Relaxed structures from a DFT study of Pb on Si's site at the 30° Shockley partial in Si (Fd-3m)

They can include metastable forms and reference structures, such as a clean host or a free molecule. Learned potentials proposed many of the starting structures, and made any amorphous part.

The defect in the dipole's cell (PbSi575, charge -2), relaxed in r2SCAN:
576
Lattice="20.5541 -18.8822 0.9265 19.5229 18.8822 -0.7957 0 0 15.3992" pbc="T T T"
Si 11.994 9.018 -0.32
Si 27.566 9.824 -0.266
Si 16.495 5.886 -0.158
Si 25.375 6.676 -0.183
Si 25.359 9.023 -0.189
Si 14.231 9.806 -0.206
Si 14.261 12.174 -0.183
Si 21.012 2.741 -0.056
Si 16.548 3.53 -0.09
Si 23.218 3.533 -0.082
Si 23.166 5.885 -0.135
Si 18.72 6.667 -0.131
Si 18.703 9.024 -0.144
Si 20.926 9.806 -0.14
Si 20.938 12.163 -0.108
Si 23.158 12.948 -0.132
Si 16.502 12.954 -0.117
Si 23.198 15.304 -0.063
Si 16.567 15.313 -0.04
Si 18.808 16.105 -0.015
Si 12.385 -0.416 0.148
Si 18.914 -0.4 0.081
Si 14.556 0.385 0.074
Si 21.117 0.388 0.057
Si 12.43 -2.782 0.274
Si 25.755 -2.739 0.252
Si 28.061 -6.709 0.405
Si 10.291 -6.035 0.44
Si 10.29 -3.727 0.442
Pb 30.339 -3.42 0.386
Si 30.324 -6.044 0.511
Si 8.05 -6.727 0.558
Si 5.882 -2.777 0.675
Si 32.817 -2.649 0.864
Si 5.957 -0.396 0.853
Si 3.792 0.406 0.945
Si 39.554 -0.408 1.07
Si 37.364 0.399 1.121
Si 4.069 2.76 1.168
Si 6.338 3.523 1.25
Si 32.868 -0.326 1.299
Si 6.38 5.887 1.325
Si 33.115 3.609 1.433
Si 33.134 5.948 1.48
Si 8.63 6.639 1.521
Si 30.906 2.868 1.649
Si 28.697 6.717 1.604
Si 28.688 9.055 1.63
Si 10.885 9.805 1.597
Si 9.192 -0.626 1.723
Si 10.953 2.689 1.68
Si 13.136 5.871 1.678
Si 26.498 5.903 1.729
Si 15.354 9.028 1.732
Si 24.25 9.801 1.746
Si 24.341 2.748 1.841
Si 13.176 3.511 1.761
Si 26.537 3.553 1.778
Si 19.836 5.881 1.802
Si 15.364 6.666 1.753
Si 22.053 6.666 1.792
Si 22.033 9.018 1.782
Si 17.586 9.809 1.778
Si 24.254 12.149 1.774
Si 17.607 12.168 1.811
Si 19.837 12.953 1.827
Si 24.47 0.395 1.933
Si 17.675 2.742 1.856
Si 19.891 3.527 1.859
Si 19.893 15.31 1.903
Si 22.118 16.106 1.886
Si 15.601 -0.405 2.045
Si 22.267 -0.4 1.973
Si 28.807 -0.341 1.958
Si 11.252 0.364 2.045
Si 17.804 0.39 2.004
Si 17.966 -16.113 2.097
Si 20.193 -15.32 2.082
Si 20.179 -3.537 2.118
Si 15.732 -2.758 2.136
Si 22.394 -2.752 2.122
Si 20.244 -12.963 2.156
Si 15.824 -12.157 2.207
Si 22.474 -12.181 2.174
Si 15.826 -9.809 2.234
Si 22.491 -9.821 2.205
Si 18.043 -9.028 2.199
Si 18.022 -6.676 2.188
Si 24.713 -6.68 2.229
Si 13.576 -5.908 2.25
Si 20.239 -5.892 2.178
Si 13.534 -3.556 2.2
Si 26.863 -3.526 2.24
Si 24.723 -9.044 2.251
Si 26.944 -5.891 2.305
Si 9.175 -2.886 2.333
Si 30.895 0.605 2.262
Si 29.2 -9.863 2.406
Si 11.388 -9.064 2.35
Si 11.379 -6.726 2.376
Si 31.461 -6.708 2.489
Si 6.944 -5.958 2.502
Si 29.027 -2.632 2.457
Si 6.966 -3.619 2.55
Si 33.704 -5.914 2.662
Si 7.261 0.361 2.703
Si 33.805 -3.549 2.78
Si 36.054 -2.775 2.842
Si 2.721 -0.408 2.863
Si 0.531 0.398 2.915
Si 36.301 -0.414 3.047
Si 34.148 0.417 3.15
Si 7.483 2.7 3.158
Si 34.209 2.789 3.316
Si 32.027 6.719 3.423
Si 9.754 3.427 3.539
Si 29.786 3.718 3.537
Si 9.755 5.816 3.479
Si 29.787 6.026 3.54
Si 11.998 9.005 3.544
Si 11.993 6.632 3.584
Si 14.231 9.808 3.65
Si 27.581 9.809 3.583
Si 14.317 2.73 3.726
Si 27.634 2.8 3.715
Si 16.49 5.882 3.693
Si 23.175 5.885 3.713
Si 18.715 6.666 3.719
Si 25.385 6.679 3.663
Si 18.702 9.023 3.705
Si 25.365 9.027 3.66
Si 20.926 9.808 3.71
Si 14.253 12.178 3.676
Si 20.944 12.164 3.741
Si 16.497 12.952 3.741
Si 23.167 12.951 3.715
Si 27.678 0.443 3.844
Si 21.019 2.743 3.792
Si 16.54 3.524 3.762
Si 23.226 3.532 3.765
Si 16.577 15.31 3.836
Si 23.219 15.308 3.783
Si 18.954 -0.398 3.92
Si 25.516 -0.394 3.904
Si 21.157 0.391 3.896
Si 18.808 16.106 3.85
Si 21.279 -16.116 4
Si 16.893 -15.304 4.048
Si 23.522 -15.324 4.026
Si 19.059 -2.751 4.033
Si 14.446 0.382 3.954
Si 16.924 -12.951 4.115
Si 23.581 -12.965 4.102
Si 19.143 -12.17 4.091
Si 19.151 -9.814 4.121
Si 21.375 -9.034 4.127
Si 21.355 -6.679 4.112
Si 16.91 -5.895 4.114
Si 23.579 -5.898 4.139
Si 16.853 -3.543 4.06
Si 23.503 -3.541 4.079
Si 12.422 -2.778 4.13
Si 25.713 -2.744 4.119
Si 12.234 -0.433 4.053
Si 25.823 -12.191 4.167
Si 12.511 -9.832 4.246
Si 25.848 -9.824 4.189
Si 14.717 -9.03 4.169
Si 14.699 -6.682 4.163
Si 28.088 -9.043 4.302
Si 28.091 -6.664 4.255
Si 10.248 -5.915 4.296
Si 10.231 -3.554 4.306
Si 30.338 -3.448 4.317
Si 8.048 -6.727 4.409
Si 30.328 -5.841 4.35
Si 5.922 -2.795 4.518
Si 6.137 -0.433 4.642
Si 32.632 -2.724 4.66
Si 3.929 0.39 4.749
Si 30.932 0.61 4.715
Si 32.989 -0.393 5.027
Si 39.501 -0.407 4.963
Si 37.31 0.399 5.028
Si 4.089 2.754 5.007
Si 6.352 3.516 5.083
Si 6.391 5.885 5.166
Si 33.13 3.621 5.257
Si 33.139 5.957 5.327
Si 30.929 2.865 5.367
Si 8.636 6.644 5.365
Si 10.876 9.838 5.43
Si 10.926 2.674 5.547
Si 13.128 5.858 5.535
Si 28.693 6.724 5.502
Si 28.688 9.06 5.504
Si 13.162 3.493 5.618
Si 26.525 3.567 5.637
Si 19.838 5.882 5.648
Si 26.49 5.914 5.591
Si 15.359 6.658 5.605
Si 22.054 6.665 5.637
Si 15.354 9.021 5.583
Si 22.033 9.017 5.629
Si 17.587 9.803 5.629
Si 24.248 9.8 5.594
Si 24.25 12.147 5.627
Si 28.974 -0.353 5.679
Si 17.679 2.743 5.702
Si 24.333 2.751 5.7
Si 19.893 3.529 5.705
Si 17.611 12.162 5.659
Si 19.841 12.951 5.675
Si 22.133 16.106 5.73
Si 15.633 -0.407 5.849
Si 17.826 0.391 5.825
Si 24.437 0.397 5.825
Si 19.907 15.308 5.752
Si 20.188 -15.318 5.94
Si 22.242 -0.4 5.852
Si 17.96 -16.113 5.958
Si 20.241 -12.96 6.009
Si 22.471 -12.175 6.027
Si 18.019 -6.675 6.042
Si 20.235 -5.892 6.031
Si 13.539 -3.56 6.048
Si 20.168 -3.539 5.975
Si 15.735 -2.759 5.976
Si 22.378 -2.752 5.982
Si 11.1 0.344 5.995
Si 15.828 -12.153 6.054
Si 15.827 -9.806 6.085
Si 22.493 -9.815 6.055
Si 18.043 -9.026 6.051
Si 24.726 -9.035 6.103
Si 24.718 -6.672 6.078
Si 13.581 -5.911 6.092
Si 26.911 -3.511 6.061
Si 29.149 -2.684 6.149
Si 11.389 -9.067 6.175
Si 11.383 -6.731 6.176
Si 26.951 -5.878 6.15
Si 29.203 -9.856 6.252
Si 31.442 -6.66 6.317
Si 9.15 -2.874 6.311
Si 6.938 -5.961 6.356
Si 6.95 -3.624 6.428
Si 33.687 -5.896 6.518
Si 33.729 -3.525 6.605
Si 35.996 -2.764 6.678
Si 2.784 -0.406 6.662
Si 0.592 0.399 6.727
Si 7.098 0.391 6.657
Si 36.156 -0.399 6.935
Si 9.149 -0.622 6.968
Si 33.948 0.424 7.044
Si 7.455 2.721 7.027
Si 34.159 2.787 7.166
Si 9.749 5.826 7.331
Si 32.027 6.721 7.273
Si 9.739 3.439 7.395
Si 29.844 3.548 7.37
Si 29.828 5.909 7.382
Si 11.987 6.646 7.428
Si 11.991 9.025 7.38
Si 27.565 9.825 7.433
Si 27.65 2.774 7.545
Si 16.496 5.885 7.543
Si 25.371 6.685 7.516
Si 25.357 9.03 7.511
Si 14.229 9.811 7.494
Si 14.254 12.18 7.518
Si 27.839 0.427 7.618
Si 14.332 2.725 7.571
Si 21.008 2.743 7.643
Si 16.549 3.529 7.61
Si 23.214 3.535 7.616
Si 23.164 5.887 7.565
Si 18.721 6.666 7.569
Si 18.705 9.022 7.556
Si 20.928 9.805 7.56
Si 20.94 12.161 7.592
Si 23.16 12.948 7.567
Si 16.498 12.954 7.582
Si 23.206 15.303 7.637
Si 25.627 -0.393 7.72
Si 16.559 15.313 7.66
Si 18.804 16.107 7.684
Si 21.295 -16.115 7.844
Si 12.386 -0.417 7.848
Si 18.91 -0.4 7.779
Si 14.558 0.382 7.773
Si 21.112 0.39 7.755
Si 16.864 -15.315 7.901
Si 23.536 -15.325 7.867
Si 23.588 -12.965 7.946
Si 19.135 -12.174 7.942
Si 16.838 -3.542 7.912
Si 23.528 -3.536 7.915
Si 19.041 -2.752 7.885
Si 25.753 -2.743 7.948
Si 16.912 -12.958 7.967
Si 25.83 -12.196 8.012
Si 19.151 -9.817 7.971
Si 25.851 -9.826 8.036
Si 14.71 -9.034 8.02
Si 21.375 -9.034 7.977
Si 14.688 -6.685 8.016
Si 21.359 -6.677 7.96
Si 16.898 -5.894 7.966
Si 23.585 -5.894 7.987
Si 12.43 -2.783 7.974
Si 12.495 -9.816 8.098
Si 28.088 -6.661 8.103
Si 10.291 -6.035 8.139
Si 10.29 -3.727 8.141
Si 30.324 -3.443 8.133
Si 28.089 -9.041 8.151
Si 30.323 -5.836 8.205
Si 8.051 -6.726 8.257
Si 5.887 -2.776 8.375
Si 32.596 -2.713 8.531
Si 5.959 -0.396 8.553
Si 3.795 0.408 8.645
Si 39.553 -0.407 8.77
Si 37.361 0.398 8.823
Si 4.071 2.763 8.867
Si 6.34 3.527 8.949
Si 32.819 -0.371 8.981
Si 6.383 5.891 9.024
Si 33.113 3.611 9.131
Si 33.134 5.95 9.179
Si 8.632 6.645 9.219
Si 30.902 2.881 9.342
Si 28.696 6.72 9.303
Si 28.688 9.057 9.33
Si 10.878 9.836 9.279
Si 9.193 -0.627 9.423
Si 10.953 2.688 9.379
Si 13.138 5.866 9.371
Si 26.495 5.911 9.424
Si 15.354 9.03 9.43
Si 24.25 9.802 9.448
Si 24.337 2.75 9.538
Si 13.178 3.507 9.458
Si 26.531 3.562 9.466
Si 19.836 5.881 9.502
Si 15.364 6.667 9.452
Si 22.053 6.666 9.492
Si 22.034 9.018 9.482
Si 17.587 9.808 9.476
Si 24.255 12.15 9.475
Si 17.606 12.167 9.508
Si 19.837 12.952 9.525
Si 28.822 -0.37 9.624
Si 24.463 0.396 9.624
Si 17.675 2.742 9.557
Si 19.89 3.527 9.56
Si 19.9 15.309 9.595
Si 22.123 16.106 9.582
Si 15.601 -0.405 9.746
Si 22.261 -0.399 9.668
Si 11.253 0.364 9.745
Si 17.803 0.39 9.704
Si 17.966 -16.115 9.797
Si 20.193 -15.32 9.782
Si 20.169 -3.538 9.813
Si 15.73 -2.758 9.838
Si 22.38 -2.751 9.811
Si 20.244 -12.963 9.855
Si 15.823 -12.157 9.907
Si 22.474 -12.18 9.873
Si 15.825 -9.808 9.934
Si 22.492 -9.821 9.903
Si 18.042 -9.028 9.899
Si 18.02 -6.676 9.887
Si 24.711 -6.68 9.927
Si 20.237 -5.892 9.877
Si 13.533 -3.556 9.901
Si 26.894 -3.526 9.91
Si 30.884 0.621 9.949
Si 11.387 -9.062 10.05
Si 24.724 -9.042 9.95
Si 13.576 -5.908 9.95
Si 26.941 -5.888 10
Si 9.177 -2.886 10.034
Si 29.121 -2.701 9.97
Si 29.203 -9.855 10.102
Si 11.379 -6.725 10.076
Si 31.446 -6.662 10.165
Si 6.945 -5.958 10.202
Si 6.969 -3.62 10.251
Si 33.695 -5.902 10.362
Si 33.74 -3.536 10.443
Si 7.262 0.361 10.402
Si 36.013 -2.772 10.518
Si 2.722 -0.408 10.561
Si 0.532 0.399 10.613
Si 36.286 -0.416 10.741
Si 34.119 0.386 10.834
Si 7.484 2.7 10.856
Si 34.197 2.768 11.007
Si 32.026 6.721 11.122
Si 9.755 3.428 11.237
Si 29.785 3.722 11.234
Si 9.756 5.817 11.175
Si 29.785 6.03 11.239
Si 12 9.002 11.217
Si 11.995 6.63 11.269
Si 14.229 9.812 11.344
Si 27.581 9.809 11.284
Si 14.317 2.729 11.425
Si 27.633 2.799 11.389
Si 16.49 5.882 11.392
Si 23.175 5.885 11.413
Si 18.715 6.666 11.419
Si 25.386 6.677 11.364
Si 18.702 9.023 11.404
Si 25.365 9.026 11.361
Si 20.926 9.808 11.41
Si 14.25 12.185 11.374
Si 20.944 12.165 11.439
Si 16.496 12.953 11.435
Si 23.167 12.951 11.415
Si 27.665 0.443 11.494
Si 21.019 2.742 11.492
Si 16.54 3.524 11.462
Si 23.226 3.532 11.464
Si 16.575 15.313 11.502
Si 23.219 15.308 11.482
Si 18.807 16.106 11.531
Si 18.954 -0.398 11.619
Si 25.506 -0.393 11.594
Si 21.156 0.39 11.595
Si 21.28 -16.116 11.698
Si 16.883 -15.313 11.745
Si 23.523 -15.324 11.725
Si 19.06 -2.751 11.734
Si 14.446 0.382 11.654
Si 16.919 -12.957 11.814
Si 23.581 -12.965 11.801
Si 19.14 -12.174 11.789
Si 19.149 -9.818 11.82
Si 21.373 -9.037 11.825
Si 21.354 -6.681 11.811
Si 16.91 -5.894 11.814
Si 23.578 -5.901 11.836
Si 16.854 -3.543 11.761
Si 23.497 -3.544 11.753
Si 12.423 -2.778 11.832
Si 25.704 -2.744 11.778
Si 12.234 -0.433 11.754
Si 25.824 -12.192 11.867
Si 12.51 -9.831 11.946
Si 25.848 -9.825 11.888
Si 14.717 -9.029 11.869
Si 14.699 -6.681 11.863
Si 28.089 -6.665 11.948
Si 30.336 -3.452 11.932
Si 28.088 -9.044 12.001
Si 10.248 -5.915 11.997
Si 10.232 -3.554 12.007
Si 8.048 -6.727 12.109
Si 30.325 -5.844 12.053
Si 5.923 -2.795 12.217
Si 6.137 -0.433 12.341
Si 32.621 -2.728 12.367
Si 3.929 0.388 12.448
Si 30.925 0.62 12.401
Si 32.973 -0.396 12.731
Si 39.497 -0.408 12.656
Si 37.305 0.398 12.721
Si 4.088 2.752 12.706
Si 6.352 3.513 12.781
Si 33.129 3.621 12.95
Si 6.39 5.88 12.864
Si 33.139 5.957 13.023
Si 30.928 2.869 13.065
Si 8.636 6.64 13.062
Si 10.889 9.805 13.111
Si 10.925 2.674 13.246
Si 13.126 5.861 13.229
Si 28.694 6.721 13.204
Si 28.688 9.058 13.205
Si 28.937 -0.296 13.337
Si 13.161 3.495 13.315
Si 26.532 3.553 13.33
Si 19.838 5.882 13.349
Si 26.493 5.904 13.288
Si 15.358 6.658 13.302
Si 22.055 6.665 13.337
Si 15.352 9.021 13.278
Si 22.033 9.017 13.33
Si 17.585 9.805 13.326
Si 24.249 9.799 13.295
Si 24.25 12.146 13.328
Si 17.679 2.743 13.402
Si 24.335 2.749 13.398
Si 19.894 3.528 13.406
Si 17.61 12.164 13.355
Si 19.841 12.952 13.372
Si 19.9 15.309 13.443
Si 22.128 16.106 13.426
Si 22.243 -0.401 13.55
Si 17.828 0.391 13.526
Si 24.437 0.397 13.522
Si 20.186 -15.319 13.637
Si 29.022 -2.615 13.633
Si 15.634 -0.406 13.551
Si 17.958 -16.114 13.654
Si 20.239 -12.962 13.708
Si 22.469 -12.177 13.726
Si 18.02 -6.675 13.742
Si 20.237 -5.892 13.73
Si 13.541 -3.559 13.749
Si 20.177 -3.538 13.672
Si 26.851 -3.516 13.726
Si 15.738 -2.758 13.679
Si 22.39 -2.753 13.674
Si 11.099 0.345 13.695
Si 15.828 -12.153 13.752
Si 15.827 -9.806 13.784
Si 22.49 -9.818 13.753
Si 18.044 -9.026 13.75
Si 24.723 -9.04 13.801
Si 24.716 -6.676 13.777
Si 13.582 -5.911 13.792
Si 26.95 -5.885 13.845
Si 29.203 -9.862 13.949
Si 11.389 -9.068 13.875
Si 11.383 -6.731 13.877
Si 31.459 -6.707 13.995
Si 9.148 -2.874 14.012
Si 6.937 -5.961 14.056
Si 6.948 -3.624 14.129
Si 33.691 -5.897 14.223
Si 33.781 -3.522 14.289
Si 36.033 -2.765 14.356
Si 2.781 -0.407 14.359
Si 0.588 0.396 14.423
Si 7.097 0.39 14.356
Si 36.159 -0.399 14.63
Si 9.149 -0.622 14.667
Si 33.955 0.438 14.734
Si 7.454 2.72 14.727
Si 34.163 2.797 14.859
Si 9.748 5.825 15.03
Si 32.029 6.718 14.972
Si 9.738 3.438 15.094
Si 29.847 3.542 15.075
Si 29.829 5.904 15.084
Si 11.988 6.641 15.127
Si 27.652 2.77 15.249
Si 27.834 0.423 15.325
Si 14.33 2.729 15.271
Si 25.622 -0.391 15.421
Si 21.29 -16.119 15.542
Si 16.867 -15.312 15.598
Si 23.53 -15.332 15.566
Si 23.58 -12.975 15.644
Si 19.137 -12.173 15.641
Si 16.845 -3.541 15.612
Si 23.532 -3.536 15.617
Si 19.051 -2.752 15.585
Si 16.914 -12.956 15.665
Si 25.821 -12.213 15.711
Si 19.152 -9.816 15.671
Si 25.834 -9.85 15.735
Si 14.711 -9.034 15.72
Si 21.376 -9.033 15.676
Si 14.689 -6.685 15.715
Si 21.361 -6.676 15.66
Si 16.9 -5.894 15.666
Si 23.588 -5.894 15.687
Si 12.496 -9.818 15.797
Si 28.067 -9.077 15.85
